Relaxed structures from a DFT study of an adlayer of MeCp on Al/Sc-terminated Al3Sc(111)

They can include metastable forms and reference structures, such as a clean host or a free molecule. Learned potentials proposed many of the starting structures, and made any amorphous part.

A slab (Al48C6H7Sc16), relaxed in rev-vdW-DF2 with the first 32 atoms held:
77
Lattice="11.5808 0 0 -5.7904 10.0292 0 0 0 27.5" pbc="T T F"
Sc 0 0 6
Al 2.895 0 6
Sc 5.79 0 6
Al 8.686 0 6
Al -1.448 2.507 6
Al 1.448 2.507 6
Al 4.343 2.507 6
Al 7.238 2.507 6
Sc -2.895 5.015 6
Al 0 5.015 6
Sc 2.895 5.015 6
Al 5.79 5.015 6
Al -4.343 7.522 6
Al -1.448 7.522 6
Al 1.448 7.522 6
Al 4.343 7.522 6
Al 1.448 0.836 8.364
Al 4.343 0.836 8.364
Al 7.238 0.836 8.364
Al 10.133 0.836 8.364
Sc 0 3.343 8.364
Al 2.895 3.343 8.364
Sc 5.79 3.343 8.364
Al 8.686 3.343 8.364
Al -1.448 5.85 8.364
Al 1.448 5.85 8.364
Al 4.343 5.85 8.364
Al 7.238 5.85 8.364
Sc -2.895 8.358 8.364
Al 0 8.358 8.364
Sc 2.895 8.358 8.364
Al 5.79 8.358 8.364
Sc 2.901 1.678 10.714
Sc 8.682 1.674 10.725
Al -1.427 4.178 10.743
Sc -0.006 6.686 10.73
Sc 5.791 6.68 10.719
Al 1.458 9.174 10.739
Al 0.003 1.662 10.823
Al 5.789 1.71 10.767
Al 1.414 4.166 10.758
Al 4.371 4.164 10.765
Al 7.205 4.163 10.768
Al -2.897 6.728 10.76
Al 2.888 6.719 10.754
Al -4.361 9.205 10.812
Al -1.481 9.176 10.752
Al 4.354 9.197 10.82
Sc -2.898 5.024 13.044
Sc 2.895 5.015 13.045
Sc -0.008 10.026 13.04
Al -1.436 2.612 13.105
Al 1.454 2.587 13.145
Al -4.278 7.51 13.148
Al 4.269 7.472 13.125
Al -2.854 9.978 13.124
Al 2.804 9.961 13.094
Al 4.353 2.523 13.28
Al 7.229 2.513 13.288
Al -0.003 4.997 13.266
Al 5.783 4.996 13.28
Al -1.456 7.527 13.256
Al 1.454 7.53 13.259
Sc 11.559 0.012 13.518
C 10.653 1.03 15.644
H 9.981 1.886 15.69
H 3.446 9.323 15.697
C 4.468 9.694 15.652
C 0.491 1.072 15.783
C 5.644 8.9 15.784
H 1.089 1.972 15.924
H 5.67 7.82 15.922
C -4.815 9.771 15.907
H -3.149 8.387 16.008
H 3.108 0.074 16.083
C -3.452 9.376 16.383
H -3.451 9.329 17.486

A slab (Al48C6H7Sc16), relaxed in rev-vdW-DF2 with the first 32 atoms held:
77
Lattice="11.5808 0 0 -5.7904 10.0292 0 0 0 27.5" pbc="T T F"
Sc 0 0 6
Al 2.895 0 6
Sc 5.79 0 6
Al 8.686 0 6
Al -1.448 2.507 6
Al 1.448 2.507 6
Al 4.343 2.507 6
Al 7.238 2.507 6
Sc -2.895 5.015 6
Al 0 5.015 6
Sc 2.895 5.015 6
Al 5.79 5.015 6
Al -4.343 7.522 6
Al -1.448 7.522 6
Al 1.448 7.522 6
Al 4.343 7.522 6
Al 1.448 0.836 8.364
Al 4.343 0.836 8.364
Al 7.238 0.836 8.364
Al 10.133 0.836 8.364
Sc 0 3.343 8.364
Al 2.895 3.343 8.364
Sc 5.79 3.343 8.364
Al 8.686 3.343 8.364
Al -1.448 5.85 8.364
Al 1.448 5.85 8.364
Al 4.343 5.85 8.364
Al 7.238 5.85 8.364
Sc -2.895 8.358 8.364
Al 0 8.358 8.364
Sc 2.895 8.358 8.364
Al 5.79 8.358 8.364
Sc 2.901 1.677 10.716
Sc 8.683 1.673 10.728
Al -1.427 4.179 10.741
Sc -0.004 6.688 10.73
Sc 5.789 6.679 10.716
Al 1.457 9.175 10.74
Al 0.003 1.662 10.82
Al 5.789 1.709 10.768
Al 1.415 4.167 10.756
Al 4.37 4.163 10.764
Al 7.205 4.161 10.768
Al -2.897 6.727 10.757
Al 2.889 6.72 10.756
Al -4.362 9.204 10.811
Al -1.484 9.175 10.756
Al 4.353 9.196 10.82
Sc -2.899 5.025 13.041
Sc 2.895 5.014 13.045
Sc -0.011 10.026 13.041
Al -1.433 2.618 13.101
Al 1.457 2.59 13.135
Al -4.28 7.513 13.139
Al 4.275 7.471 13.132
Al -2.856 9.98 13.136
Al 2.806 9.96 13.099
Al 4.354 2.523 13.281
Al 7.231 2.511 13.29
Al -0.004 5 13.264
Al 5.782 4.997 13.281
Al -1.457 7.527 13.255
Al 1.457 7.532 13.263
Sc 11.553 0.016 13.515
C 10.865 1.2 15.638
C 4.396 9.98 15.638
H -1.186 2.181 15.694
H 3.317 9.838 15.693
C 0.678 0.937 15.779
C 5.375 8.953 15.778
H 1.456 1.687 15.923
H 5.169 7.893 15.921
C -4.926 9.562 15.908
H -3.62 7.84 16.057
H -2.77 9.401 16.059
C -3.682 8.885 16.394
H -3.677 8.882 17.498

A slab (Al48C6H7Sc16), relaxed in rev-vdW-DF2 with the first 32 atoms held:
77
Lattice="11.5808 0 0 -5.7904 10.0292 0 0 0 27.5" pbc="T T F"
Sc 0 0 6
Al 2.895 0 6
Sc 5.79 0 6
Al 8.686 0 6
Al -1.448 2.507 6
Al 1.448 2.507 6
Al 4.343 2.507 6
Al 7.238 2.507 6
Sc -2.895 5.015 6
Al 0 5.015 6
Sc 2.895 5.015 6
Al 5.79 5.015 6
Al -4.343 7.522 6
Al -1.448 7.522 6
Al 1.448 7.522 6
Al 4.343 7.522 6
Al 1.448 0.836 8.364
Al 4.343 0.836 8.364
Al 7.238 0.836 8.364
Al 10.133 0.836 8.364
Sc 0 3.343 8.364
Al 2.895 3.343 8.364
Sc 5.79 3.343 8.364
Al 8.686 3.343 8.364
Al -1.448 5.85 8.364
Al 1.448 5.85 8.364
Al 4.343 5.85 8.364
Al 7.238 5.85 8.364
Sc -2.895 8.358 8.364
Al 0 8.358 8.364
Sc 2.895 8.358 8.364
Al 5.79 8.358 8.364
Sc 2.901 1.675 10.718
Sc 8.682 1.673 10.727
Al -1.427 4.18 10.739
Sc -0.003 6.69 10.73
Sc 5.788 6.678 10.715
Al 1.458 9.176 10.742
Al 0.002 1.661 10.82
Al 5.788 1.708 10.768
Al 1.415 4.168 10.755
Al 4.37 4.162 10.765
Al 7.204 4.16 10.768
Al -2.897 6.725 10.754
Al 2.889 6.721 10.757
Al -4.362 9.204 10.812
Al -1.485 9.174 10.759
Al 4.352 9.195 10.822
Sc -2.897 5.024 13.04
Sc 2.895 5.014 13.045
Sc -0.011 10.027 13.043
Al -1.432 2.62 13.096
Al 1.455 2.593 13.128
Al -4.279 7.512 13.129
Al 4.276 7.473 13.14
Al -2.855 9.98 13.145
Al 2.808 9.964 13.104
Al 4.355 2.523 13.28
Al 7.23 2.511 13.289
Al -0.004 5.003 13.261
Al 5.782 4.997 13.281
Al -1.457 7.526 13.255
Al 1.46 7.533 13.265
Sc 11.555 0.013 13.516
C 10.194 0.17 15.64
C -0.501 1.283 15.645
H 9.108 0.222 15.692
H -0.79 2.331 15.696
C 0.827 0.783 15.781
C 5.191 9.019 15.781
H 1.722 1.387 15.922
H 4.804 8.01 15.924
C -5.024 9.395 15.908
H -2.932 8.837 16.017
H -4.061 7.464 16.09
C -3.915 8.513 16.39
H -3.881 8.541 17.493

A slab (Al48C6H7Sc16), relaxed in rev-vdW-DF2 with the first 32 atoms held:
77
Lattice="11.5808 0 0 -5.7904 10.0292 0 0 0 27.5" pbc="T T F"
Sc 0 0 6
Al 2.895 0 6
Sc 5.79 0 6
Al 8.686 0 6
Al -1.448 2.507 6
Al 1.448 2.507 6
Al 4.343 2.507 6
Al 7.238 2.507 6
Sc -2.895 5.015 6
Al 0 5.015 6
Sc 2.895 5.015 6
Al 5.79 5.015 6
Al -4.343 7.522 6
Al -1.448 7.522 6
Al 1.448 7.522 6
Al 4.343 7.522 6
Al 1.448 0.836 8.364
Al 4.343 0.836 8.364
Al 7.238 0.836 8.364
Al 10.133 0.836 8.364
Sc 0 3.343 8.364
Al 2.895 3.343 8.364
Sc 5.79 3.343 8.364
Al 8.686 3.343 8.364
Al -1.448 5.85 8.364
Al 1.448 5.85 8.364
Al 4.343 5.85 8.364
Al 7.238 5.85 8.364
Sc -2.895 8.358 8.364
Al 0 8.358 8.364
Sc 2.895 8.358 8.364
Al 5.79 8.358 8.364
Sc 2.892 1.674 10.726
Sc 8.692 1.678 10.715
Al 4.364 4.178 10.743
Sc 0 6.68 10.719
Sc 5.785 6.686 10.73
Al -4.332 9.174 10.74
Al -0.001 1.71 10.767
Al 5.794 1.662 10.822
Al -1.42 4.164 10.765
Al 1.415 4.162 10.768
Al 7.205 4.166 10.758
Al -2.902 6.719 10.754
Al 2.894 6.728 10.759
Al -1.437 9.197 10.819
Al 1.429 9.205 10.811
Al 4.309 9.176 10.752
Sc -2.895 5.015 13.045
Sc 2.893 5.024 13.044
Sc 5.782 10.026 13.04
Al 4.355 2.612 13.105
Al 7.245 2.588 13.144
Al -1.52 7.473 13.126
Al 1.513 7.51 13.147
Al -2.985 9.96 13.095
Al 2.937 9.978 13.124
Al -1.437 2.523 13.28
Al 1.44 2.513 13.288
Al -0.007 4.996 13.28
Al 5.788 4.997 13.266
Al -4.336 7.53 13.26
Al 4.335 7.527 13.255
Sc 5.77 0.013 13.517
C 4.888 1.049 15.645
H 4.234 1.919 15.693
H -2.355 9.371 15.7
C -1.326 9.721 15.653
C 6.307 1.061 15.782
C -0.166 8.903 15.784
H 6.924 1.948 15.922
H -0.162 7.823 15.922
C 0.973 9.75 15.906
H 2.604 8.326 16.015
H 8.905 0.001 16.074
C 2.328 9.325 16.382
H 2.33 9.288 17.485

A slab (Al48C6H7Sc16), relaxed in rev-vdW-DF2 with the first 32 atoms held:
77
Lattice="11.5808 0 0 -5.7904 10.0292 0 0 0 27.5" pbc="T T F"
Sc 0 0 6
Al 2.895 0 6
Sc 5.79 0 6
Al 8.686 0 6
Al -1.448 2.507 6
Al 1.448 2.507 6
Al 4.343 2.507 6
Al 7.238 2.507 6
Sc -2.895 5.015 6
Al 0 5.015 6
Sc 2.895 5.015 6
Al 5.79 5.015 6
Al -4.343 7.522 6
Al -1.448 7.522 6
Al 1.448 7.522 6
Al 4.343 7.522 6
Al 1.448 0.836 8.364
Al 4.343 0.836 8.364
Al 7.238 0.836 8.364
Al 10.133 0.836 8.364
Sc 0 3.343 8.364
Al 2.895 3.343 8.364
Sc 5.79 3.343 8.364
Al 8.686 3.343 8.364
Al -1.448 5.85 8.364
Al 1.448 5.85 8.364
Al 4.343 5.85 8.364
Al 7.238 5.85 8.364
Sc -2.895 8.358 8.364
Al 0 8.358 8.364
Sc 2.895 8.358 8.364
Al 5.79 8.358 8.364
Sc 2.892 1.676 10.729
Sc 8.683 1.663 10.715
Al 4.354 4.162 10.743
Sc 0.005 6.689 10.719
Sc 5.787 6.688 10.725
Al -4.321 9.194 10.739
Al -0.001 1.71 10.752
Al 5.785 1.707 10.758
Al -1.467 4.189 10.811
Al 1.411 4.159 10.759
Al 7.248 4.181 10.822
Al -2.893 6.675 10.82
Al 2.893 6.723 10.768
Al -1.479 9.184 10.754
Al 1.474 9.177 10.765
Al 4.309 9.175 10.767
Sc -0.001 0.009 13.04
Sc 5.791 0 13.045
Sc 2.886 5.013 13.044
Al -1.382 2.497 13.124
Al 7.172 2.462 13.145
Al 0.043 4.965 13.147
Al 5.706 4.953 13.105
Al -4.329 7.635 13.094
Al -1.441 7.611 13.125
Al 1.439 2.512 13.255
Al 4.357 2.519 13.266
Al 1.46 7.538 13.28
Al 4.334 7.527 13.288
Al -2.899 10.02 13.259
Al 2.887 10.013 13.28
Sc 8.665 5.028 13.518
C 7.331 5.293 15.645
H 6.252 5.437 15.693
C -3.275 6.327 15.651
H -3.475 7.396 15.697
C 8.016 4.05 15.785
C -1.994 5.718 15.782
H 7.545 3.078 15.926
C -2.172 4.31 15.907
H -1.05 6.245 15.919
H -0.133 3.585 16.012
H 10.212 2.306 16.079
C -1.138 3.338 16.383
H -1.101 3.358 17.486

A slab (Al48C12H14Sc16), relaxed in rev-vdW-DF2 with the first 32 atoms held:
90
Lattice="11.5808 0 0 -5.7904 10.0292 0 0 0 27.5" pbc="T T F"
Sc 0 0 6
Al 2.895 0 6
Sc 5.79 0 6
Al 8.686 0 6
Al -1.448 2.507 6
Al 1.448 2.507 6
Al 4.343 2.507 6
Al 7.238 2.507 6
Sc -2.895 5.015 6
Al 0 5.015 6
Sc 2.895 5.015 6
Al 5.79 5.015 6
Al -4.343 7.522 6
Al -1.448 7.522 6
Al 1.448 7.522 6
Al 4.343 7.522 6
Al 1.448 0.836 8.364
Al 4.343 0.836 8.364
Al 7.238 0.836 8.364
Al 10.133 0.836 8.364
Sc 0 3.343 8.364
Al 2.895 3.343 8.364
Sc 5.79 3.343 8.364
Al 8.686 3.343 8.364
Al -1.448 5.85 8.364
Al 1.448 5.85 8.364
Al 4.343 5.85 8.364
Al 7.238 5.85 8.364
Sc -2.895 8.358 8.364
Al 0 8.358 8.364
Sc 2.895 8.358 8.364
Al 5.79 8.358 8.364
Sc 2.898 1.677 10.715
Al 5.782 1.705 10.745
Sc 8.681 1.67 10.72
Al 4.365 4.157 10.746
Sc 0.004 6.693 10.715
Al 2.888 6.72 10.745
Sc 5.786 6.684 10.72
Al 1.471 9.172 10.747
Al 0.004 1.659 10.811
Al -1.466 4.196 10.799
Al 1.399 4.154 10.753
Al 7.248 4.186 10.833
Al -2.89 6.672 10.809
Al -4.362 9.211 10.799
Al -1.496 9.167 10.755
Al 4.354 9.201 10.834
Sc 2.876 5.003 13.031
Al -4.28 7.572 13.046
Sc -0.019 10.017 13.032
Al 7.147 2.451 13.143
Al -1.387 2.559 13.05
Al 0.027 4.976 13.13
Al 5.69 4.964 13.131
Al 4.252 7.468 13.145
Al -2.865 9.989 13.13
Al 2.8 9.98 13.136
Al 1.439 2.562 13.158
Al -1.454 7.574 13.164
Al 4.339 2.512 13.27
Al 1.445 7.528 13.277
Sc 8.659 5.001 13.607
Sc 5.771 10.018 13.608
C 7.43 5.509 15.74
C 10.314 0.391 15.752
H 9.293 0.771 15.774
H 6.9 3.336 15.784
C 7.667 4.108 15.758
H 6.449 5.98 15.752
H 4.198 8.206 15.808
C 4.889 9.046 15.77
C -0.073 1.157 15.866
C 9.066 3.905 15.883
C -2.89 6.161 15.869
C 6.302 8.976 15.884
C 1.032 0.269 15.967
H 2.725 1.624 15.996
H -0.005 2.238 15.968
H 9.553 2.945 16.023
C -1.874 5.174 15.978
H -0.091 6.399 16.046
H -2.721 7.231 15.973
H 6.884 8.071 16.024
H 0.232 4.652 16.053
H -2.625 9.932 16.068
C 2.419 0.643 16.393
C -0.463 5.428 16.41
H 2.466 0.701 17.495
H -0.407 5.442 17.512

A slab (Al48C12H14Sc16), relaxed in rev-vdW-DF2 with the first 32 atoms held:
90
Lattice="11.5808 0 0 -5.7904 10.0292 0 0 0 27.5" pbc="T T F"
Sc 0 0 6
Al 2.895 0 6
Sc 5.79 0 6
Al 8.686 0 6
Al -1.448 2.507 6
Al 1.448 2.507 6
Al 4.343 2.507 6
Al 7.238 2.507 6
Sc -2.895 5.015 6
Al 0 5.015 6
Sc 2.895 5.015 6
Al 5.79 5.015 6
Al -4.343 7.522 6
Al -1.448 7.522 6
Al 1.448 7.522 6
Al 4.343 7.522 6
Al 1.448 0.836 8.364
Al 4.343 0.836 8.364
Al 7.238 0.836 8.364
Al 10.133 0.836 8.364
Sc 0 3.343 8.364
Al 2.895 3.343 8.364
Sc 5.79 3.343 8.364
Al 8.686 3.343 8.364
Al -1.448 5.85 8.364
Al 1.448 5.85 8.364
Al 4.343 5.85 8.364
Al 7.238 5.85 8.364
Sc -2.895 8.358 8.364
Al 0 8.358 8.364
Sc 2.895 8.358 8.364
Al 5.79 8.358 8.364
Sc 2.894 1.674 10.721
Sc 8.693 1.661 10.712
Al 4.371 4.166 10.737
Sc 0.008 6.675 10.71
Sc 5.789 6.69 10.721
Al -4.314 9.18 10.738
Al 0.003 1.709 10.754
Al 5.795 1.656 10.807
Al -1.462 4.184 10.825
Al 1.412 4.152 10.759
Al 7.255 4.187 10.799
Al -2.891 6.671 10.808
Al 2.898 6.724 10.753
Al -1.431 9.2 10.8
Al 1.433 9.199 10.824
Al 4.307 9.167 10.76
Al 7.206 2.547 13.041
Sc 2.902 5.013 13.036
Al -1.478 7.561 13.045
Sc -5.783 10.027 13.037
Al 4.358 2.597 13.104
Al 5.734 4.969 13.12
Al 1.512 7.501 13.15
Al -4.326 7.608 13.108
Al -2.954 9.982 13.12
Al -1.381 2.485 13.151
Al 0.057 4.968 13.17
Al 2.952 9.982 13.174
Al 1.454 2.503 13.284
Al 4.349 7.517 13.288
Sc 5.794 0.008 13.599
Sc -2.889 5.019 13.602
C 4.522 0.423 15.737
C 5.603 1.343 15.729
H 5.506 2.426 15.734
C -3.143 6.33 15.739
H 3.465 0.686 15.759
C 7.413 5.347 15.75
H 6.342 5.546 15.78
H -3.304 7.406 15.75
C 6.81 0.597 15.851
C 8.036 4.075 15.884
C -1.894 5.656 15.852
C -0.724 9.146 15.881
H 7.815 1 15.962
H 7.522 3.131 16.032
H -0.138 3.438 16.04
C -2.141 4.26 15.98
H -0.914 6.119 15.96
H -1.299 8.237 16.028
C 0.688 9.247 15.983
H 10.154 2.218 16.133
H 1.303 7.17 16.127
H 2.647 8.329 16.057
C -1.145 3.239 16.436
C 1.628 8.174 16.441
H -1.082 3.254 17.538
H 1.681 8.178 17.543

A slab (Al48C12H14Sc16), relaxed in rev-vdW-DF2 with the first 32 atoms held:
90
Lattice="11.5808 0 0 -5.7904 10.0292 0 0 0 27.5" pbc="T T F"
Sc 0 0 6
Al 2.895 0 6
Sc 5.79 0 6
Al 8.686 0 6
Al -1.448 2.507 6
Al 1.448 2.507 6
Al 4.343 2.507 6
Al 7.238 2.507 6
Sc -2.895 5.015 6
Al 0 5.015 6
Sc 2.895 5.015 6
Al 5.79 5.015 6
Al -4.343 7.522 6
Al -1.448 7.522 6
Al 1.448 7.522 6
Al 4.343 7.522 6
Al 1.448 0.836 8.364
Al 4.343 0.836 8.364
Al 7.238 0.836 8.364
Al 10.133 0.836 8.364
Sc 0 3.343 8.364
Al 2.895 3.343 8.364
Sc 5.79 3.343 8.364
Al 8.686 3.343 8.364
Al -1.448 5.85 8.364
Al 1.448 5.85 8.364
Al 4.343 5.85 8.364
Al 7.238 5.85 8.364
Sc -2.895 8.358 8.364
Al 0 8.358 8.364
Sc 2.895 8.358 8.364
Al 5.79 8.358 8.364
Sc 2.897 1.678 10.714
Al 5.781 1.707 10.746
Sc 8.68 1.669 10.72
Al 4.363 4.157 10.745
Sc 0.002 6.693 10.715
Al 2.886 6.721 10.746
Sc 5.785 6.684 10.72
Al 1.468 9.172 10.745
Al 0.002 1.66 10.812
Al -1.469 4.198 10.797
Al 1.397 4.154 10.754
Al 7.247 4.186 10.833
Al -2.893 6.675 10.811
Al -4.364 9.213 10.796
Al -1.498 9.169 10.754
Al 4.352 9.2 10.833
Al -1.395 2.568 13.047
Sc 2.873 5.004 13.031
Al -4.29 7.583 13.046
Sc -0.022 10.019 13.031
Al 7.148 2.453 13.146
Al 0.023 4.977 13.134
Al 5.688 4.963 13.129
Al 4.252 7.467 13.145
Al -2.872 9.992 13.133
Al 2.792 9.977 13.129
Al 1.437 2.563 13.16
Al -1.458 7.579 13.158
Al 4.337 2.514 13.274
Al 1.442 7.528 13.273
Sc 8.653 5.012 13.606
Sc 5.757 10.025 13.607
C 10.289 0.476 15.73
H 9.288 0.906 15.736
C 7.392 5.496 15.727
H 6.39 5.922 15.732
H 6.964 3.301 15.802
C 7.694 4.107 15.768
C -2.961 6.207 15.848
H 4.062 8.312 15.799
C 4.795 9.116 15.766
C -0.062 1.184 15.853
H 0.059 2.261 15.946
C 9.1 3.973 15.9
H -2.843 7.285 15.939
C 6.201 8.977 15.898
C 0.995 0.243 15.976
H 2.735 1.532 16.034
C -1.9 5.271 15.975
H -0.165 6.565 16.011
H 9.634 3.041 16.055
H 0.222 4.832 16.082
H 6.732 8.043 16.051
H -2.674 9.826 16.066
C 2.395 0.554 16.409
C -0.503 5.594 16.406
H 2.446 0.583 17.512
H -0.457 5.65 17.508

A slab (Al48C12H14Sc16), relaxed in rev-vdW-DF2 with the first 32 atoms held:
90
Lattice="11.5808 0 0 -5.7904 10.0292 0 0 0 27.5" pbc="T T F"
Sc 0 0 6
Al 2.895 0 6
Sc 5.79 0 6
Al 8.686 0 6
Al -1.448 2.507 6
Al 1.448 2.507 6
Al 4.343 2.507 6
Al 7.238 2.507 6
Sc -2.895 5.015 6
Al 0 5.015 6
Sc 2.895 5.015 6
Al 5.79 5.015 6
Al -4.343 7.522 6
Al -1.448 7.522 6
Al 1.448 7.522 6
Al 4.343 7.522 6
Al 1.448 0.836 8.364
Al 4.343 0.836 8.364
Al 7.238 0.836 8.364
Al 10.133 0.836 8.364
Sc 0 3.343 8.364
Al 2.895 3.343 8.364
Sc 5.79 3.343 8.364
Al 8.686 3.343 8.364
Al -1.448 5.85 8.364
Al 1.448 5.85 8.364
Al 4.343 5.85 8.364
Al 7.238 5.85 8.364
Sc -2.895 8.358 8.364
Al 0 8.358 8.364
Sc 2.895 8.358 8.364
Al 5.79 8.358 8.364
Sc 2.896 1.675 10.715
Al 5.781 1.704 10.744
Sc 8.681 1.669 10.72
Al 4.363 4.156 10.743
Sc 0.004 6.694 10.714
Al 2.887 6.721 10.746
Sc 5.785 6.683 10.72
Al 1.471 9.172 10.748
Al 0.002 1.66 10.811
Al -1.467 4.196 10.799
Al 1.398 4.154 10.752
Al 7.247 4.184 10.833
Al -2.89 6.67 10.808
Al -4.362 9.21 10.799
Al -1.497 9.166 10.756
Al 4.354 9.201 10.833
Sc 2.873 5.002 13.029
Al -4.281 7.572 13.041
Sc -0.02 10.016 13.032
Al 7.145 2.447 13.142
Al -1.39 2.561 13.053
Al 1.436 2.564 13.15
Al 0.022 4.978 13.132
Al 5.684 4.961 13.125
Al 4.254 7.468 13.146
Al -2.865 9.987 13.136
Al 2.802 9.978 13.139
Al -1.454 7.571 13.168
Al 4.337 2.511 13.264
Al 1.444 7.527 13.283
Sc 8.65 5.001 13.605
Sc 5.772 10.021 13.606
C 7.57 4.172 15.743
C 7.435 5.586 15.73
H 6.49 6.125 15.736
C 10.292 0.289 15.755
H 9.242 0.577 15.785
H 6.751 3.456 15.759
H 4.384 8.084 15.825
C 4.994 8.984 15.778
C -0.171 1.163 15.857
C 8.951 3.868 15.878
C -2.843 6.144 15.873
C -5.172 9.048 15.886
C 1.013 0.383 15.958
H 2.58 1.883 15.962
H -0.202 2.245 15.958
H 9.358 2.87 16.015
H 0.181 4.462 16.024
C -1.902 5.088 15.986
H -2.598 7.2 15.981
H -4.504 8.205 16.025
H 3.17 0.21 16.076
H -0.064 6.217 16.113
C 2.358 0.888 16.381
C -0.478 5.247 16.425
H 2.393 0.976 17.481
H -0.421 5.198 17.527

A slab (Al48C18H21Sc16), relaxed in rev-vdW-DF2 with the first 32 atoms held:
103
Lattice="11.5808 0 0 -5.7904 10.0292 0 0 0 27.5" pbc="T T F"
Sc 0 0 6
Al 2.895 0 6
Sc 5.79 0 6
Al 8.686 0 6
Al -1.448 2.507 6
Al 1.448 2.507 6
Al 4.343 2.507 6
Al 7.238 2.507 6
Sc -2.895 5.015 6
Al 0 5.015 6
Sc 2.895 5.015 6
Al 5.79 5.015 6
Al -4.343 7.522 6
Al -1.448 7.522 6
Al 1.448 7.522 6
Al 4.343 7.522 6
Al 1.448 0.836 8.364
Al 4.343 0.836 8.364
Al 7.238 0.836 8.364
Al 10.133 0.836 8.364
Sc 0 3.343 8.364
Al 2.895 3.343 8.364
Sc 5.79 3.343 8.364
Al 8.686 3.343 8.364
Al -1.448 5.85 8.364
Al 1.448 5.85 8.364
Al 4.343 5.85 8.364
Al 7.238 5.85 8.364
Sc -2.895 8.358 8.364
Al 0 8.358 8.364
Sc 2.895 8.358 8.364
Al 5.79 8.358 8.364
Sc 2.893 1.675 10.714
Sc 8.673 1.678 10.702
Al -1.416 4.15 10.743
Al 7.186 4.161 10.746
Al -2.891 6.735 10.74
Sc -0.005 6.68 10.702
Sc 5.791 6.695 10.706
Al -0.009 1.652 10.803
Al 5.783 1.659 10.823
Al 1.456 4.183 10.818
Al 4.324 4.194 10.814
Al 2.886 6.676 10.804
Al -4.353 9.205 10.82
Al -1.429 9.201 10.811
Al 1.431 9.204 10.805
Al 4.343 9.2 10.808
Sc 8.68 5.015 13.025
Al 1.366 2.51 13.075
Al 4.387 2.566 13.089
Al 7.229 2.594 13.119
Al -0.091 4.969 13.101
Al -4.265 7.485 13.094
Al 4.266 7.522 13.063
Al 1.469 7.586 13.075
Al -2.87 9.963 13.084
Al 2.898 9.975 13.07
Al -1.458 2.552 13.152
Al 5.81 5.003 13.158
Al -1.483 7.503 13.159
Sc 5.789 0.016 13.725
Sc 2.868 5.014 13.671
Sc 5.788 10.007 13.652
H 0.8 3.662 15.71
H 0.821 6.345 15.73
H 5.613 7.545 15.659
C 5.734 8.624 15.717
H -3.626 8.845 15.696
C -4.605 9.312 15.74
C 6.97 0.675 15.807
H 7.948 1.146 15.754
C 5.726 1.359 15.829
H 5.6 2.436 15.794
C 1.687 4.286 15.755
C 1.699 5.705 15.764
H -1.458 2.785 15.851
C 3.023 3.84 15.943
H 6.027 4.7 15.866
H -1.389 7.163 15.85
C 4.705 9.583 15.937
C 4.704 0.392 16.021
C 0.913 0.66 15.954
C 3.042 6.123 15.98
C 0.913 9.32 15.999
C 11.09 0.83 16.117
H 1.651 1.443 16.106
H 3.34 2.808 16.071
C 3.863 4.976 16.123
H 3.375 7.147 16.13
H 1.656 8.536 16.117
H 3.648 9.369 16.066
H 3.646 0.597 16.165
C -0.484 9.141 16.165
C -1.171 2.063 16.637
C 5.274 4.954 16.635
C -1.167 7.894 16.65
H 5.555 5.93 17.054
H -2.123 8.139 17.135
H 9.494 1.797 17.186
H -0.509 2.595 17.337
H 5.373 4.209 17.44
H -0.539 7.381 17.394

A slab (Al48C18H21Sc16), relaxed in rev-vdW-DF2 with the first 32 atoms held:
103
Lattice="11.5808 0 0 -5.7904 10.0292 0 0 0 27.5" pbc="T T F"
Sc 0 0 6
Al 2.895 0 6
Sc 5.79 0 6
Al 8.686 0 6
Al -1.448 2.507 6
Al 1.448 2.507 6
Al 4.343 2.507 6
Al 7.238 2.507 6
Sc -2.895 5.015 6
Al 0 5.015 6
Sc 2.895 5.015 6
Al 5.79 5.015 6
Al -4.343 7.522 6
Al -1.448 7.522 6
Al 1.448 7.522 6
Al 4.343 7.522 6
Al 1.448 0.836 8.364
Al 4.343 0.836 8.364
Al 7.238 0.836 8.364
Al 10.133 0.836 8.364
Sc 0 3.343 8.364
Al 2.895 3.343 8.364
Sc 5.79 3.343 8.364
Al 8.686 3.343 8.364
Al -1.448 5.85 8.364
Al 1.448 5.85 8.364
Al 4.343 5.85 8.364
Al 7.238 5.85 8.364
Sc -2.895 8.358 8.364
Al 0 8.358 8.364
Sc 2.895 8.358 8.364
Al 5.79 8.358 8.364
Sc 2.897 1.672 10.713
Sc 8.676 1.676 10.702
Al -1.413 4.148 10.742
Al 7.191 4.159 10.744
Al -2.887 6.735 10.742
Sc 0 6.678 10.701
Sc 5.796 6.692 10.706
Al -0.005 1.649 10.805
Al 5.787 1.657 10.821
Al 1.46 4.18 10.819
Al 4.327 4.193 10.812
Al 2.892 6.675 10.804
Al -4.349 9.204 10.824
Al -1.426 9.199 10.813
Al 1.435 9.203 10.806
Al 4.349 9.198 10.808
Sc 8.686 5.011 13.025
Al 1.373 2.503 13.078
Al 4.392 2.562 13.085
Al 7.236 2.592 13.115
Al -0.087 4.964 13.097
Al -4.26 7.483 13.1
Al 4.276 7.52 13.067
Al 1.477 7.583 13.071
Al -2.864 9.959 13.088
Al 2.912 9.972 13.073
Al -1.45 2.547 13.154
Al 5.816 4.996 13.153
Al -1.474 7.498 13.162
Sc 5.802 0.013 13.717
Sc 2.876 5.009 13.662
Sc 5.801 10.001 13.676
H 0.818 3.654 15.702
C 1.701 4.284 15.747
C 1.701 5.704 15.742
H 0.817 6.335 15.694
H 5.673 7.539 15.694
C 5.775 8.62 15.746
H -3.588 8.884 15.732
C 7 0.656 15.799
H 7.989 1.102 15.752
C 5.773 1.372 15.81
H 5.673 2.451 15.764
H 6.049 4.928 15.847
C -4.576 9.331 15.769
H 9.966 2.69 15.851
C 3.04 3.852 15.95
H -1.704 7.359 15.858
C 4.725 0.432 16.003
C 0.915 0.675 15.977
C 3.039 6.136 15.961
C 0.907 9.31 16.006
C 4.728 9.561 15.956
H 3.673 0.666 16.142
C 11.089 0.82 16.133
H 1.638 1.472 16.128
H 3.367 2.825 16.088
C 3.868 4.996 16.123
H 3.365 7.163 16.102
H 1.629 8.509 16.136
H 3.675 9.328 16.083
C -0.495 9.168 16.165
C 10.381 2.041 16.645
C 5.279 4.993 16.639
C -1.213 7.944 16.658
H -0.512 2.661 17.24
H 5.48 5.908 17.214
H -0.517 7.269 17.176
H 9.545 1.753 17.299
H 5.437 4.137 17.312
H -1.997 8.228 17.378
